Relaxed structures from a DFT study of interstitial H in amorphous In-Ga-Zn oxide (In:Ga:Zn = 1:4:1)

They can include metastable forms and reference structures, such as a clean host or a free molecule. Learned potentials proposed many of the starting structures, and made any amorphous part.

A periodic cell (Ga48HIn12O102Zn12, charge +1), relaxed in HSE06:
175
Lattice="13.0809 0 0 0 13.0809 0 0 0 13.0809" pbc="T T T"
O 5.524 1.431 0.019
Ga 1.269 11.008 0.25
O 9.162 1.881 0.427
O 3.977 8.546 0.547
O 2.162 12.606 0.606
O 12.782 1.82 0.667
O 1.383 7.198 0.69
O 9.276 8.565 0.667
H 3.183 8.938 1.026
O 3.335 3.744 1.08
Ga 4.914 4.68 1.128
O 4.696 11.311 1.22
O 7.953 12.813 1.185
O 9.3 5.111 1.342
Zn 6.611 11.398 1.37
In 6.823 1.728 1.548
O 6.463 3.857 1.481
O 12.483 5.717 1.498
O 11.824 8.39 1.463
Ga 11.346 12.107 1.465
O 12.998 11.407 1.55
O 2.038 9.947 1.695
O 6.747 8.223 1.85
Ga 4.978 7.895 1.982
Ga 9.899 1.981 2.141
Ga 10.938 5.036 2.21
Ga 0.312 7.288 2.196
Ga 10.241 9.072 2.173
Ga 1.952 0.01 2.344
O 4.559 6.141 2.273
Ga 12.866 2.296 2.393
O 10.318 10.857 2.37
O 10.62 0.372 2.485
O 3.312 1.284 2.46
O 11.22 3.206 2.489
Ga 3.59 10.605 2.478
Zn 7.851 4.495 2.623
Ga 2.838 3.026 2.681
Zn 8.945 12.161 2.801
O 8.356 2.504 2.954
Zn 0.37 10.151 2.971
O 1.08 3.398 3.066
O 0.449 0.682 3.177
O 6.114 0.841 3.276
O 4.342 9.092 3.271
O 7.221 10.774 3.262
Ga 7.417 8.934 3.394
O 1.772 6.331 3.546
O 3.086 12.049 3.496
O 9.197 8.536 3.575
O 0.175 8.352 3.696
Ga 4.447 0.311 3.805
Ga 3.502 5.747 3.786
O 10.75 5.716 3.913
O 3.711 3.923 4.036
O 7.783 5.686 4.082
Zn 9.263 6.871 4.491
Zn 7.446 1.699 4.56
Zn 0.746 4.542 4.576
O 0.122 11.219 4.615
O 8.511 12.702 4.628
Ga 0.059 13.053 4.855
O 6.619 8.572 5.036
Ga 7.097 11.524 4.978
O 6.387 3.302 5.075
Ga 1.134 7.506 5.07
O 4.402 6.532 5.185
O 3.951 1.298 5.275
O 12.231 3.519 5.293
In 4.5 8.649 5.322
O 5.445 12.21 5.266
O 11.536 0.638 5.482
Ga 10.911 4.731 5.462
Ga 4.669 2.95 5.633
Ga 7.441 4.713 5.558
Ga 9.791 0.318 5.768
O 2.492 8.583 5.754
O 0.966 5.871 5.932
O 1.081 0.826 6.139
O 8.746 1.77 6.083
O 9.21 4.396 6.23
Ga 0.236 10.298 6.184
O 8.971 7.428 6.4
O 7.824 10.563 6.442
Ga 7.63 8.705 6.597
Ga 4.858 0.221 6.666
O 11.495 5.932 6.748
O 0.167 8.509 6.66
O 3.791 4.118 6.812
Ga 4.644 5.743 6.825
In 12.587 2.155 6.865
O 6.481 5.47 6.934
O 4.712 9.725 7.098
O 1.536 11.196 7.11
O 5.32 1.888 7.296
O 11.827 10.609 7.255
Ga 9.241 2.931 7.428
O 9.765 12.576 7.436
Ga 0.151 5.557 7.591
Ga 3.28 10.752 7.636
Ga 10.194 6.796 7.664
Zn 1.987 8.254 7.658
O 3.59 12.53 7.685
O 0.616 3.765 7.786
Ga 1.626 13.021 7.763
Ga 8.202 11.702 7.889
O 6.81 12.857 7.988
Ga 11.43 12.098 8.114
O 12.621 0.425 8.199
O 10.87 2.558 8.178
O 4.156 6.855 8.172
O 6.937 8.16 8.225
In 2.569 3.366 8.307
Zn 12.148 9.017 8.308
Ga 6.648 1.537 8.492
O 7.87 2.924 8.608
In 7.423 6.184 8.618
O 1.554 6.601 8.587
O 10.416 8.289 8.728
O 2.13 1.468 8.783
O 9.39 5.67 8.91
In 4.979 8.697 9.01
O 2.806 9.558 9.003
O 12.28 6.067 9.205
O 8.597 10.659 9.327
Ga 3.154 6.269 9.72
In 11.363 1.254 9.807
O 0.304 8.983 9.801
O 1.61 12.191 9.753
O 11.146 12.177 9.931
O 3.209 4.425 9.95
Ga 9.455 9.137 10.018
O 6.424 5.294 10.109
Ga 0.42 7.15 10.148
O 6.13 1.851 10.249
Ga 1.488 10.407 10.343
Zn 7.113 3.514 10.391
O 5.355 10.16 10.374
Ga 1.709 0.83 10.477
In 10.847 5.417 10.495
O 4.475 7.366 10.705
O 0.03 1.62 10.858
In 7.226 10.704 10.91
O 9.731 1.297 11.084
O 1.93 6.674 11.138
O 8.045 8.728 11.11
O 10.764 9.586 11.266
Ga 5.968 0.571 11.53
Ga 5.675 6.22 11.476
Ga 11.507 11.266 11.453
O 7.574 12.665 11.536
O 4.553 12.511 11.607
O 2.698 1.739 11.733
O 11.295 3.686 11.661
O 8.408 4.076 11.743
O 12.414 6.738 11.731
O 9.787 6.514 11.847
O 0.182 10.976 11.817
O 2.476 9.988 11.948
Ga 9.698 2.838 12.036
In 3.025 3.757 11.981
Ga 12.912 2.784 12.258
O 0.982 4.223 12.339
Zn 2.562 7.989 12.332
In 4.509 10.556 12.28
O 4.648 5.054 12.424
Ga 9.011 0.124 12.61
In 11.008 8.03 12.638
O 7.003 6.68 12.727
Ga 8.537 5.595 12.802
O 10.592 12.186 12.818
Ga 0.455 5.86 12.936
O 6.662 10.109 12.908
Zn 3.69 0.566 13.022
Ga 7.602 8.495 13.022

A periodic cell (Ga48HIn12O102Zn12, charge -1), relaxed in r2SCAN:
175
Lattice="13.0809 0 0 0 13.0809 0 0 0 13.0809" pbc="T T T"
Zn 3.695 0.449 0.01
O 5.493 1.403 0.057
O 4.449 8.336 0.065
Ga 1.264 10.907 0.267
O 9.15 1.889 0.482
O 2.17 12.49 0.617
O 12.709 1.745 0.742
O 1.446 7.108 0.729
O 9.345 8.541 0.671
O 3.355 3.712 0.954
Ga 4.905 4.72 1.041
O 7.935 12.82 1.218
O 4.672 11.162 1.257
O 6.459 3.892 1.44
O 9.281 5.135 1.377
Zn 6.563 11.425 1.405
In 6.824 1.761 1.545
O 11.914 8.502 1.454
Ga 11.354 12.166 1.512
O 12.441 5.784 1.571
O 13.031 11.529 1.632
Ga 4.978 7.954 1.762
O 6.79 8.265 1.848
O 1.889 9.857 1.753
Ga 9.874 2.007 2.203
O 4.547 6.193 2.151
Ga 0.391 7.328 2.24
Ga 10.279 9.09 2.175
Ga 10.907 5.067 2.26
Ga 1.846 12.987 2.333
O 3.224 1.217 2.398
O 10.322 10.884 2.395
Ga 12.836 2.288 2.459
Ga 2.793 2.982 2.514
O 11.205 3.233 2.531
Ga 3.488 10.457 2.458
O 10.588 0.395 2.562
Zn 7.799 4.536 2.631
Zn 8.917 12.156 2.835
O 8.323 2.542 2.997
O 1.081 3.424 3.044
Zn 0.289 10.154 3.001
O 4.317 8.967 3.206
O 0.438 0.702 3.25
O 6.061 0.862 3.251
O 7.205 10.818 3.309
Ga 7.409 8.965 3.399
O 1.76 6.358 3.526
O 3.049 11.975 3.475
O 9.208 8.562 3.574
O 3.832 3.951 3.687
Ga 3.529 5.81 3.683
Ga 4.397 0.258 3.758
O 0.091 8.349 3.751
O 10.716 5.734 3.964
O 7.731 5.699 4.107
Zn 9.22 6.883 4.481
Zn 7.416 1.675 4.576
Zn 0.779 4.553 4.586
O 0.016 11.22 4.651
O 8.47 12.767 4.654
Ga 0.038 13.055 4.918
O 6.641 8.565 5.039
Ga 7.044 11.573 5.023
O 6.369 3.271 5.101
Ga 1.111 7.534 5.095
O 3.931 1.36 5.182
Ga 4.548 3.086 5.25
O 4.389 6.432 5.168
O 12.237 3.535 5.29
In 4.5 8.527 5.333
O 5.417 12.325 5.287
O 11.522 0.688 5.514
Ga 10.904 4.739 5.508
Ga 7.366 4.736 5.596
O 2.456 8.703 5.639
Ga 9.777 0.37 5.798
O 0.958 5.888 5.926
O 8.732 1.823 6.108
O 1.084 0.84 6.173
Ga 0.19 10.281 6.214
O 9.168 4.446 6.261
O 3.535 4.098 6.367
O 9.028 7.473 6.374
O 7.818 10.612 6.455
Ga 4.747 0.372 6.645
Ga 7.674 8.738 6.574
O 0.183 8.496 6.699
O 11.521 5.892 6.82
In 12.628 2.208 6.911
O 4.753 9.895 6.944
O 6.382 5.478 6.963
Ga 4.468 5.644 6.962
O 1.478 11.231 7.096
O 11.801 10.563 7.341
O 5.067 1.967 7.51
Ga 9.2 2.98 7.474
Ga 3.253 10.793 7.51
O 9.764 12.607 7.46
Ga 0.232 5.519 7.629
Zn 2.123 8.256 7.592
O 3.528 12.578 7.645
Ga 10.187 6.788 7.664
O 0.757 3.742 7.778
O 4.026 7.305 7.773
Ga 1.585 13.03 7.824
Ga 8.182 11.755 7.915
O 6.811 12.941 7.985
O 12.592 0.434 8.219
O 10.856 2.625 8.214
In 2.836 3.27 8.193
O 7.022 8.202 8.207
Ga 11.413 12.083 8.158
Zn 12.22 8.966 8.388
Ga 6.53 1.595 8.542
O 7.8 2.958 8.631
In 7.369 6.18 8.633
O 1.586 6.632 8.56
O 2.102 1.477 8.837
O 4.026 4.896 8.754
O 10.47 8.238 8.778
O 9.38 5.657 8.903
In 5.06 8.861 8.864
O 2.835 9.649 8.95
O 12.399 5.976 9.283
O 8.623 10.665 9.313
Ga 3.299 6.406 9.52
In 11.349 1.28 9.826
O 1.565 12.18 9.779
O 0.358 8.938 9.87
Ga 9.453 9.113 10.012
O 11.114 12.2 9.972
Ga 0.566 7.095 10.2
O 6.096 1.874 10.334
H 2.571 3.859 10.254
O 6.617 5.346 10.276
O 5.417 10.22 10.336
Ga 1.544 10.373 10.349
O 4.702 7.375 10.38
Ga 1.705 0.811 10.534
Zn 7.102 3.522 10.47
In 10.863 5.397 10.475
O 0.008 1.584 10.918
In 7.28 10.73 10.938
O 9.732 1.315 11.129
O 2.172 6.671 11.073
O 8.056 8.713 11.12
O 10.758 9.604 11.256
Ga 5.689 6.34 11.504
Ga 11.502 11.282 11.486
O 7.605 12.712 11.527
Ga 5.951 0.539 11.574
O 11.315 3.684 11.715
O 4.604 12.406 11.7
O 8.437 4.073 11.794
O 12.526 6.75 11.772
O 2.654 1.605 11.872
O 9.866 6.504 11.872
O 0.154 10.94 11.864
In 2.974 3.693 11.955
O 2.462 9.937 11.977
Ga 9.72 2.847 12.097
Ga 12.889 2.727 12.333
O 4.64 5.089 12.33
In 4.558 10.377 12.299
O 0.933 4.164 12.519
Zn 2.673 7.919 12.513
Ga 9.005 0.134 12.649
In 11.091 8.056 12.627
Ga 8.557 5.624 12.803
O 7.039 6.705 12.781
O 6.805 10.189 12.942
O 10.591 12.206 12.863
Ga 0.41 5.803 13.046
Ga 7.633 8.518 13.075

A periodic cell (Ga48HIn12O102Zn12, charge -1), relaxed in HSE06:
175
Lattice="13.0809 0 0 0 13.0809 0 0 0 13.0809" pbc="T T T"
O 5.513 1.386 0.037
O 4.407 8.357 0.105
Ga 1.257 10.954 0.264
O 9.176 1.875 0.449
O 2.15 12.538 0.638
O 12.677 1.779 0.702
O 9.321 8.524 0.669
O 1.41 7.119 0.755
O 3.343 3.715 0.995
Ga 4.892 4.717 1.068
O 4.677 11.178 1.237
O 7.932 12.826 1.202
O 9.273 5.119 1.384
Zn 6.574 11.414 1.385
In 6.808 1.75 1.543
O 6.434 3.875 1.464
O 11.862 8.443 1.471
Ga 11.32 12.127 1.484
O 12.431 5.756 1.582
O 12.968 11.449 1.57
O 1.907 9.907 1.745
Ga 4.96 7.94 1.778
O 6.769 8.247 1.844
Ga 9.882 1.987 2.17
O 4.537 6.181 2.188
Ga 0.334 7.315 2.245
Ga 10.245 9.074 2.175
Ga 10.895 5.037 2.269
O 3.272 1.243 2.434
Ga 12.846 2.277 2.42
Ga 3.512 10.467 2.444
O 10.283 10.864 2.371
Ga 1.924 13.024 2.363
O 10.588 0.374 2.527
O 11.206 3.209 2.533
Ga 2.81 2.995 2.575
Zn 7.789 4.514 2.645
Zn 8.907 12.158 2.821
O 8.331 2.519 2.961
Zn 0.318 10.165 2.992
O 1.077 3.394 3.053
O 0.449 0.679 3.209
O 4.321 8.979 3.21
O 6.091 0.853 3.257
O 7.201 10.802 3.3
Ga 7.386 8.953 3.391
O 3.098 11.983 3.47
O 1.759 6.321 3.558
O 9.18 8.549 3.57
Ga 3.533 5.787 3.735
O 0.115 8.35 3.744
Ga 4.436 0.262 3.771
O 3.811 3.939 3.783
O 10.706 5.717 3.966
O 7.732 5.691 4.119
Zn 9.215 6.878 4.482
Zn 7.429 1.7 4.569
Zn 0.758 4.567 4.576
O 0.056 11.231 4.64
O 8.493 12.734 4.65
Ga 0.047 13.066 4.893
O 6.62 8.569 5.036
Ga 7.073 11.551 5.017
O 6.373 3.302 5.062
Ga 1.124 7.526 5.089
O 3.933 1.333 5.192
O 4.371 6.441 5.219
O 12.224 3.554 5.309
In 4.491 8.535 5.33
O 5.449 12.299 5.282
Ga 4.58 3.041 5.364
O 11.53 0.684 5.489
Ga 10.888 4.748 5.522
Ga 7.354 4.747 5.611
O 2.461 8.691 5.639
Ga 9.791 0.347 5.781
O 0.93 5.898 5.94
O 8.745 1.796 6.094
O 1.074 0.862 6.156
Ga 0.242 10.297 6.201
O 9.159 4.428 6.269
O 9.004 7.466 6.377
O 3.555 4.072 6.454
O 7.836 10.589 6.452
Ga 4.781 0.341 6.625
Ga 7.654 8.726 6.57
O 0.203 8.518 6.692
O 11.487 5.919 6.821
In 12.611 2.208 6.893
O 6.373 5.46 6.996
Ga 4.46 5.642 7.01
O 4.74 9.875 6.96
O 1.53 11.265 7.058
O 5.279 1.931 7.347
O 11.859 10.594 7.321
O 9.794 12.574 7.431
Ga 9.211 2.951 7.454
Ga 3.276 10.814 7.541
Ga 0.182 5.571 7.633
Zn 2.123 8.261 7.598
Ga 10.17 6.823 7.673
O 3.566 12.598 7.664
O 0.66 3.783 7.811
O 4.006 7.301 7.821
Ga 1.621 13.062 7.794
Ga 8.231 11.715 7.916
Ga 11.449 12.099 8.139
O 6.862 12.868 8.061
O 12.609 0.455 8.207
O 10.86 2.596 8.191
O 6.995 8.188 8.198
In 2.68 3.398 8.262
Zn 12.228 8.989 8.365
Ga 6.605 1.539 8.524
In 7.362 6.19 8.647
O 1.558 6.644 8.579
O 7.86 2.906 8.653
O 10.465 8.289 8.749
O 2.129 1.519 8.805
O 3.974 4.917 8.812
O 9.368 5.71 8.923
In 5.052 8.852 8.877
O 2.83 9.669 8.958
O 12.355 6.052 9.282
O 8.645 10.656 9.336
Ga 3.276 6.445 9.555
O 1.589 12.216 9.747
In 11.36 1.278 9.811
O 0.354 8.976 9.865
O 11.146 12.2 9.949
Ga 9.481 9.125 10.029
Ga 0.544 7.141 10.209
O 6.099 1.842 10.294
H 2.487 3.912 10.312
O 6.599 5.318 10.256
O 5.424 10.191 10.349
Zn 7.101 3.496 10.446
O 4.711 7.368 10.404
Ga 1.543 10.412 10.35
Ga 1.71 0.846 10.494
In 10.856 5.416 10.472
O 0.019 1.624 10.881
In 7.279 10.715 10.931
O 9.746 1.305 11.101
O 2.148 6.736 11.085
O 8.081 8.716 11.124
O 10.786 9.594 11.278
Ga 5.96 0.526 11.55
Ga 5.682 6.294 11.497
Ga 11.516 11.283 11.468
O 7.607 12.69 11.524
O 11.297 3.689 11.664
O 4.62 12.389 11.684
O 2.677 1.616 11.833
O 8.415 4.051 11.805
O 12.515 6.763 11.784
O 0.181 11.005 11.829
O 9.865 6.477 11.892
In 2.963 3.689 11.996
O 2.459 9.977 11.98
Ga 9.714 2.836 12.062
Ga 12.874 2.754 12.299
In 4.558 10.368 12.299
O 4.628 5.069 12.353
O 0.92 4.18 12.526
Ga 9.005 0.128 12.633
Zn 2.631 7.964 12.551
In 11.061 8.039 12.642
Ga 8.55 5.599 12.811
O 7.038 6.688 12.76
O 10.576 12.188 12.833
O 6.796 10.168 12.928
Zn 3.698 0.431 13.043
Ga 0.395 5.815 13.054
Ga 7.619 8.5 13.064

A periodic cell (Ga48HIn12O102Zn12, charge -1), relaxed in r2SCAN:
175
Lattice="13.0809 0 0 0 13.0809 0 0 0 13.0809" pbc="T T T"
Ga 0.452 5.49 0.089
O 4.384 8.404 0.132
Ga 1.282 10.996 0.215
O 9.115 1.878 0.463
O 0.315 3.617 0.509
O 2.159 12.624 0.508
O 9.395 8.502 0.666
O 12.264 1.29 0.783
O 1.44 6.946 0.758
O 3.329 3.767 1.049
Ga 4.915 4.706 1.095
O 4.679 11.232 1.216
O 7.925 12.803 1.197
O 9.247 5.118 1.38
O 12.004 8.63 1.401
Zn 6.58 11.399 1.383
Ga 11.503 12.503 1.431
In 6.844 1.737 1.524
O 6.454 3.865 1.477
O 12.321 5.929 1.571
O 0.05 11.672 1.636
O 1.887 9.88 1.659
Ga 4.997 7.949 1.767
O 6.816 8.224 1.831
Ga 10.336 9.215 2.105
Ga 9.889 2.036 2.188
Ga 12.903 2.464 2.17
O 4.582 6.186 2.2
Ga 0.349 7.388 2.181
Ga 10.872 5.091 2.263
O 10.489 10.989 2.301
Ga 1.783 13.006 2.265
O 3.222 1.245 2.362
O 11.22 3.274 2.45
Ga 3.475 10.494 2.374
O 10.496 0.416 2.646
Ga 2.83 3.009 2.641
Zn 7.785 4.53 2.655
Zn 9 12.128 2.79
Zn 0.235 10.203 2.923
O 8.332 2.558 2.989
O 1.1 3.424 3.116
O 0.438 0.824 3.171
O 6.054 0.863 3.243
O 4.315 9.028 3.16
O 7.262 10.794 3.248
Ga 7.478 8.949 3.354
O 3.009 11.996 3.395
O 9.287 8.614 3.527
O 1.791 6.379 3.552
Ga 4.358 0.285 3.677
Ga 3.526 5.785 3.7
O 0.149 8.396 3.72
O 3.76 3.939 3.953
O 10.709 5.737 3.975
O 7.777 5.738 4.103
Zn 7.419 1.683 4.548
Zn 9.267 6.944 4.464
Zn 0.74 4.544 4.602
O 0.075 11.276 4.602
O 8.467 12.738 4.625
Ga 0.05 0.05 4.816
O 6.392 3.321 5.05
O 6.661 8.592 4.993
Ga 7.074 11.533 4.97
O 4.454 6.526 5.11
Ga 1.143 7.523 5.058
O 3.91 1.309 5.171
In 4.524 8.655 5.23
O 5.394 12.183 5.207
O 12.205 3.536 5.317
O 11.528 0.658 5.525
Ga 4.644 2.973 5.527
Ga 10.89 4.747 5.509
Ga 7.435 4.738 5.57
O 2.519 8.602 5.72
Ga 9.775 0.334 5.755
O 0.966 5.879 5.933
O 8.73 1.789 6.086
O 1.074 0.856 6.153
Ga 0.209 10.314 6.153
O 9.187 4.42 6.279
O 9.011 7.451 6.377
O 7.842 10.578 6.427
Ga 4.773 0.235 6.555
O 0.197 8.52 6.649
Ga 7.663 8.718 6.563
O 3.779 4.12 6.747
Ga 4.625 5.76 6.769
O 11.506 5.939 6.786
In 12.568 2.167 6.886
O 6.462 5.48 6.952
O 4.728 9.782 7.011
O 1.499 11.215 7.096
O 5.312 1.861 7.222
O 11.807 10.581 7.259
O 9.773 12.594 7.439
Ga 9.214 2.931 7.453
Ga 0.167 5.582 7.618
Zn 2.067 8.195 7.627
Ga 3.253 10.754 7.567
O 3.56 12.547 7.646
Ga 10.194 6.805 7.686
O 0.605 3.773 7.814
Ga 1.594 13.028 7.782
Ga 8.227 11.687 7.903
O 4.063 6.962 8.008
O 6.826 12.819 8.014
Ga 11.428 12.073 8.127
O 12.61 0.42 8.23
O 10.85 2.579 8.22
O 6.971 8.176 8.184
In 2.583 3.383 8.294
Zn 12.208 8.992 8.32
Ga 6.611 1.499 8.463
O 7.833 2.894 8.622
O 1.548 6.579 8.584
In 7.415 6.195 8.653
O 10.446 8.303 8.719
O 2.104 1.482 8.815
O 9.4 5.671 8.931
In 5.022 8.764 8.925
O 2.818 9.569 8.957
O 12.305 6.098 9.249
O 8.65 10.626 9.327
Ga 3.241 6.358 9.687
In 11.328 1.23 9.831
O 0.286 8.969 9.849
O 1.622 12.172 9.758
O 3.285 4.492 9.878
O 11.122 12.139 9.947
Ga 9.493 9.091 10.05
O 6.47 5.256 10.143
O 6.054 1.815 10.219
Ga 0.503 7.129 10.237
O 5.388 10.204 10.326
Zn 7.048 3.465 10.408
Ga 1.508 10.364 10.355
Ga 1.744 0.796 10.517
In 10.907 5.334 10.506
O 4.714 7.341 10.475
In 7.266 10.686 10.908
O 0.016 1.488 10.95
O 2.146 7.025 11.047
O 9.665 1.246 11.085
O 8.059 8.666 11.101
O 10.791 9.522 11.312
Ga 5.931 0.522 11.511
Ga 5.739 6.269 11.495
Ga 11.469 11.237 11.495
O 7.565 12.668 11.513
O 11.264 3.512 11.595
O 2.724 1.768 11.739
O 8.366 4.061 11.749
O 4.543 12.443 11.66
O 12.555 6.513 11.826
O 0.144 10.984 11.838
In 3.03 3.807 11.942
H 1.508 4.84 11.935
O 9.874 6.448 11.874
Ga 9.611 2.792 12.027
O 2.45 10.003 11.971
In 4.54 10.406 12.283
Ga 12.658 2.415 12.444
O 4.705 5.057 12.382
Ga 8.972 0.086 12.642
O 7.066 6.678 12.75
In 11.166 7.925 12.667
Zn 2.587 7.989 12.655
Ga 8.563 5.58 12.809
O 10.581 12.212 12.838
O 6.818 10.151 12.926
Zn 3.716 0.558 13.062
O 5.529 1.443 13.069
Ga 7.678 8.494 13.058

A periodic cell (Ga48HIn12O102Zn12, charge -1), relaxed in HSE06:
175
Lattice="13.0809 0 0 0 13.0809 0 0 0 13.0809" pbc="T T T"
Ga 0.432 5.508 0.097
O 4.353 8.409 0.15
Ga 1.262 11.037 0.227
O 9.129 1.867 0.439
O 0.305 3.638 0.483
O 9.368 8.497 0.645
O 2.155 12.652 0.555
O 12.259 1.309 0.761
O 1.398 6.968 0.778
O 3.327 3.753 1.061
Ga 4.905 4.695 1.105
O 4.682 11.222 1.194
O 7.915 12.811 1.181
O 9.235 5.121 1.386
O 11.941 8.603 1.387
Zn 6.584 11.388 1.363
Ga 11.471 12.464 1.415
In 6.83 1.726 1.531
O 6.431 3.844 1.498
O 12.299 5.914 1.584
O 13.058 11.6 1.578
O 1.898 9.928 1.669
Ga 4.981 7.94 1.77
O 6.795 8.222 1.823
Ga 12.906 2.458 2.14
Ga 0.251 7.421 2.142
Ga 10.289 9.211 2.089
Ga 9.897 2.025 2.158
O 4.581 6.176 2.21
Ga 10.854 5.075 2.276
O 10.43 10.978 2.274
Ga 1.89 13.055 2.314
O 3.281 1.266 2.432
O 11.221 3.263 2.439
Ga 3.498 10.498 2.37
O 10.499 0.407 2.62
Ga 2.842 3.018 2.668
Zn 7.779 4.515 2.659
Zn 8.979 12.143 2.779
Zn 0.281 10.227 2.936
O 8.341 2.543 2.961
O 0.459 0.782 3.143
O 1.099 3.386 3.112
O 4.318 9.027 3.165
O 7.242 10.787 3.247
O 6.09 0.858 3.261
Ga 7.451 8.946 3.347
O 3.075 11.998 3.41
O 9.256 8.598 3.508
O 1.815 6.306 3.603
Ga 4.412 0.283 3.736
Ga 3.556 5.769 3.732
O 0.179 8.386 3.698
O 3.774 3.928 3.983
O 10.696 5.723 3.985
O 7.776 5.72 4.114
Zn 7.443 1.701 4.546
Zn 9.257 6.94 4.465
Zn 0.746 4.567 4.577
O 0.096 11.28 4.604
O 8.493 12.71 4.626
Ga 0.061 0.053 4.804
Ga 1.161 7.502 5.038
O 6.648 8.598 4.993
Ga 7.092 11.526 4.967
O 6.404 3.321 5.078
O 4.48 6.523 5.135
O 3.943 1.302 5.216
In 4.518 8.647 5.231
O 5.429 12.2 5.233
O 12.214 3.552 5.33
O 11.542 0.658 5.509
Ga 10.895 4.754 5.526
Ga 4.665 2.964 5.568
Ga 7.441 4.74 5.589
Ga 9.795 0.32 5.742
O 2.524 8.578 5.708
O 0.932 5.891 5.949
O 1.073 0.861 6.145
O 8.755 1.775 6.071
Ga 0.232 10.323 6.155
O 9.192 4.407 6.286
O 8.999 7.46 6.38
O 7.837 10.57 6.43
Ga 4.814 0.231 6.597
O 0.211 8.538 6.645
Ga 7.644 8.716 6.564
O 3.796 4.116 6.778
Ga 4.636 5.758 6.792
O 11.487 5.945 6.808
In 12.579 2.172 6.877
O 6.471 5.475 6.974
O 4.711 9.761 7.014
O 1.532 11.232 7.069
O 5.345 1.861 7.245
O 11.84 10.602 7.258
Ga 9.224 2.911 7.441
O 9.782 12.575 7.419
Ga 0.155 5.591 7.629
Zn 2.062 8.194 7.621
Ga 3.264 10.759 7.582
Ga 10.18 6.827 7.689
O 3.582 12.546 7.661
O 0.597 3.783 7.821
Ga 1.619 13.039 7.765
Ga 8.235 11.685 7.893
O 4.051 6.951 8.024
O 6.836 12.817 8.012
Ga 11.44 12.089 8.115
O 12.613 0.435 8.219
O 10.858 2.562 8.203
O 6.947 8.167 8.178
In 2.563 3.41 8.304
Zn 12.216 9.002 8.308
Ga 6.633 1.489 8.483
O 7.865 2.866 8.629
O 1.536 6.587 8.599
In 7.41 6.207 8.665
O 10.446 8.329 8.707
O 2.11 1.5 8.791
O 9.389 5.712 8.947
In 5.003 8.747 8.928
O 2.811 9.575 8.956
O 12.301 6.107 9.265
O 8.637 10.638 9.328
Ga 3.217 6.36 9.703
O 1.625 12.192 9.742
In 11.329 1.233 9.814
O 3.256 4.496 9.895
O 0.285 8.985 9.851
O 11.132 12.15 9.931
Ga 9.501 9.12 10.04
O 6.472 5.251 10.137
O 6.082 1.802 10.232
Ga 0.494 7.15 10.244
O 5.385 10.167 10.336
Zn 7.062 3.465 10.398
Ga 1.5 10.387 10.362
Ga 1.724 0.823 10.484
In 10.904 5.348 10.505
O 4.705 7.319 10.477
O 0.006 1.52 10.929
In 7.251 10.673 10.899
O 9.673 1.25 11.064
O 2.129 7.04 11.058
O 8.076 8.679 11.09
O 10.799 9.535 11.305
Ga 5.949 0.508 11.515
Ga 5.724 6.241 11.491
Ga 11.479 11.252 11.48
O 7.571 12.647 11.506
O 11.247 3.528 11.578
O 4.563 12.424 11.642
O 2.713 1.774 11.714
O 8.353 4.051 11.768
O 12.542 6.534 11.836
O 0.157 11.027 11.814
H 1.525 4.866 11.946
O 9.871 6.43 11.879
Ga 9.607 2.788 12.008
In 3.012 3.806 11.959
O 2.438 10.031 11.981
In 4.529 10.393 12.279
Ga 12.641 2.434 12.428
O 4.7 5.035 12.391
Ga 8.971 0.086 12.627
In 11.127 7.932 12.644
O 7.062 6.673 12.726
Zn 2.555 8.008 12.671
Ga 8.556 5.574 12.812
O 10.571 12.211 12.815
O 6.803 10.137 12.907
Zn 3.708 0.536 13.002
Ga 7.66 8.487 13.039
O 5.535 1.409 13.076
